Relaxed structures from a DFT study of F on O's site next to N on O's site in Al2O3 (R-3c)

They can include metastable forms and reference structures, such as a clean host or a free molecule. Learned potentials proposed many of the starting structures, and made any amorphous part.

A periodic cell (Al76FNO112), relaxed in r2SCAN:
190
Lattice="4.7594 10.9914 -4.332 7.1392 -9.6175 -4.332 -11.8986 -1.3739 -4.332" pbc="T T T"
O -0.727 -1.481 -11.912
O 1.653 0.109 -11.907
O -0.923 1.378 -11.918
Al 0 0 -11.067
Al 0.004 -2.746 -10.58
Al -2.384 1.375 -10.591
Al 2.379 1.371 -10.58
O 3.102 -2.853 -9.764
O -4.034 1.262 -9.75
O -1.647 -5.383 -9.748
O -3.83 -4.124 -9.745
O 0.916 -4.115 -9.742
O -1.649 -2.855 -9.745
O -4.029 -1.264 -9.748
O 0.727 -1.257 -9.744
O 5.492 -1.265 -9.745
O -1.46 0.005 -9.746
O 3.301 0 -9.746
O 0.725 1.266 -9.745
O 5.487 1.26 -9.747
O -1.653 2.858 -9.748
O 3.104 2.857 -9.743
O -3.84 4.12 -9.748
O 0.921 4.123 -9.744
O -1.652 5.384 -9.744
Al -4.749 -5.497 -8.896
Al 0.011 -5.49 -8.906
Al -2.379 -1.372 -8.905
Al 2.381 -1.38 -8.903
Al 7.143 -1.345 -8.904
Al -4.766 2.748 -8.914
Al -0.003 2.75 -8.903
Al 4.754 2.743 -8.906
Al -2.38 6.87 -8.903
Al -4.758 -8.236 -8.389
Al -2.375 -4.12 -8.42
Al 2.42 -4.119 -8.365
Al -4.761 -0.004 -8.425
Al 0 0.003 -8.416
Al 4.753 0 -8.419
Al 9.526 0.009 -8.421
Al -2.387 4.121 -8.423
Al 2.38 4.12 -8.423
Al -4.758 8.237 -8.417
O -0.92 -9.618 -7.579
O -3.108 -8.358 -7.574
O -5.484 -6.762 -7.567
O -0.736 -6.762 -7.583
O -3.3 -5.498 -7.582
O 1.443 -5.512 -7.58
N 4.099 -4.291 -7.59
O -5.485 -4.234 -7.575
O -0.731 -4.232 -7.577
O -3.107 -2.636 -7.58
O 1.643 -2.624 -7.575
O 6.452 -2.636 -7.589
O -5.679 -1.377 -7.583
O -0.925 -1.368 -7.577
O 3.835 -1.359 -7.577
O 8.608 -1.363 -7.582
O -3.11 -0.11 -7.58
O 1.646 -0.105 -7.578
O 6.412 -0.11 -7.584
O -5.495 1.479 -7.586
O -0.734 1.491 -7.57
O 4.027 1.487 -7.58
O 8.791 1.49 -7.582
O -3.303 2.742 -7.589
O 6.213 2.744 -7.578
O 1.455 2.752 -7.576
O -5.5 4.006 -7.597
O -0.73 4.008 -7.587
O 4.026 4.009 -7.579
O 8.791 4.012 -7.586
O -7.871 5.609 -7.582
O -3.108 5.604 -7.576
O 1.653 5.609 -7.587
O -5.685 6.868 -7.581
O -0.92 6.873 -7.587
O -3.105 8.132 -7.582
Al 4.76 -2.785 -6.79
Al 0 5.496 -6.776
Al -7.143 -6.867 -6.737
Al -2.378 -6.87 -6.737
Al 2.375 -6.88 -6.745
Al -4.758 -2.749 -6.742
Al 0 -2.745 -6.74
Al 9.523 -2.74 -6.736
Al -7.145 1.365 -6.739
Al -2.387 1.378 -6.737
Al 2.375 1.373 -6.74
Al 7.14 1.372 -6.74
Al -4.774 5.492 -6.728
Al 4.755 5.493 -6.738
Al -2.379 9.615 -6.738
Al 2.377 -9.616 -6.259
Al -4.761 -5.493 -6.252
Al 0 -5.5 -6.258
Al -7.136 -1.379 -6.258
Al -2.379 -1.368 -6.256
Al 2.39 -1.382 -6.253
Al 7.14 -1.38 -6.254
Al -4.781 2.731 -6.279
Al 4.758 2.743 -6.257
Al -9.506 2.753 -6.253
Al 2.393 6.879 -6.268
Al 7.134 6.867 -6.251
Al 4.641 -5.451 -6.21
Al -0.004 2.757 -6.249
Al -2.381 6.866 -6.249
O -4.081 4.212 -5.471
O 3.104 -8.136 -5.414
O 0.907 -6.882 -5.414
O 5.686 -6.838 -5.448
O -1.651 -5.607 -5.416
O 3.057 -5.628 -5.368
O 7.88 -5.621 -5.412
O -8.789 -4.014 -5.412
O -4.028 -4.01 -5.415
O 0.723 -4.009 -5.412
O 5.518 -4.032 -5.388
O -6.215 -2.748 -5.414
O -1.459 -2.741 -5.414
O 3.299 -2.745 -5.391
O -8.787 -1.489 -5.413
O -4.029 -1.483 -5.417
O 0.73 -1.482 -5.41
O 5.493 -1.495 -5.423
O -6.41 0.108 -5.416
O -1.647 0.125 -5.411
O 3.108 0.112 -5.412
O -8.601 1.367 -5.414
O -3.837 1.376 -5.422
O 0.921 1.381 -5.409
O 5.68 1.368 -5.417
O -6.421 2.629 -5.421
O 3.11 2.634 -5.412
O -1.648 2.676 -5.382
O 0.743 4.245 -5.413
O 5.481 4.228 -5.417
O -1.417 5.481 -5.43
O 3.299 5.498 -5.416
O 0.743 6.788 -5.435
O 5.483 6.758 -5.413
O 3.113 8.362 -5.418
O 0.926 9.627 -5.417
Al 4.758 -8.231 -4.585
Al -2.378 -4.12 -4.58
Al 2.366 -4.111 -4.56
Al -9.507 -0.01 -4.56
Al -4.757 0.002 -4.577
Al 0.007 0.002 -4.575
Al 4.763 -0.012 -4.579
Al 2.391 4.116 -4.573
Al -2.498 4.162 -4.623
Al 4.76 8.241 -4.567
Al 0.062 5.579 -4.172
Al 2.364 -6.872 -4.081
Al 4.764 -2.755 -4.107
Al -4.759 -2.743 -4.094
Al -0.002 -2.745 -4.092
Al -7.141 1.376 -4.092
Al -2.372 1.376 -4.083
Al 2.388 1.366 -4.092
Al 4.757 5.498 -4.093
O -3.106 -2.856 -3.254
O -3.3 -0.004 -3.254
O -5.49 1.259 -3.253
F -0.713 4.092 -3.259
O 1.652 5.39 -3.255
O 1.64 -5.385 -3.235
O -0.923 -4.12 -3.25
O 3.835 -4.124 -3.245
O 1.644 -2.859 -3.241
O -5.488 -1.263 -3.248
O -0.73 -1.259 -3.248
O 4.037 -1.266 -3.248
O 1.461 -0.004 -3.243
O -0.713 1.27 -3.241
O 4.032 1.258 -3.249
O -3.085 2.819 -3.231
O 1.657 2.848 -3.237
O 3.834 4.12 -3.25
Al -2.384 -1.371 -2.41
Al 2.389 -1.379 -2.406
Al 0.065 2.665 -2.328
Al 0.001 -0.03 -1.922
O 0.925 -1.381 -1.079
O -1.649 -0.104 -1.085
O 0.731 1.46 -1.061
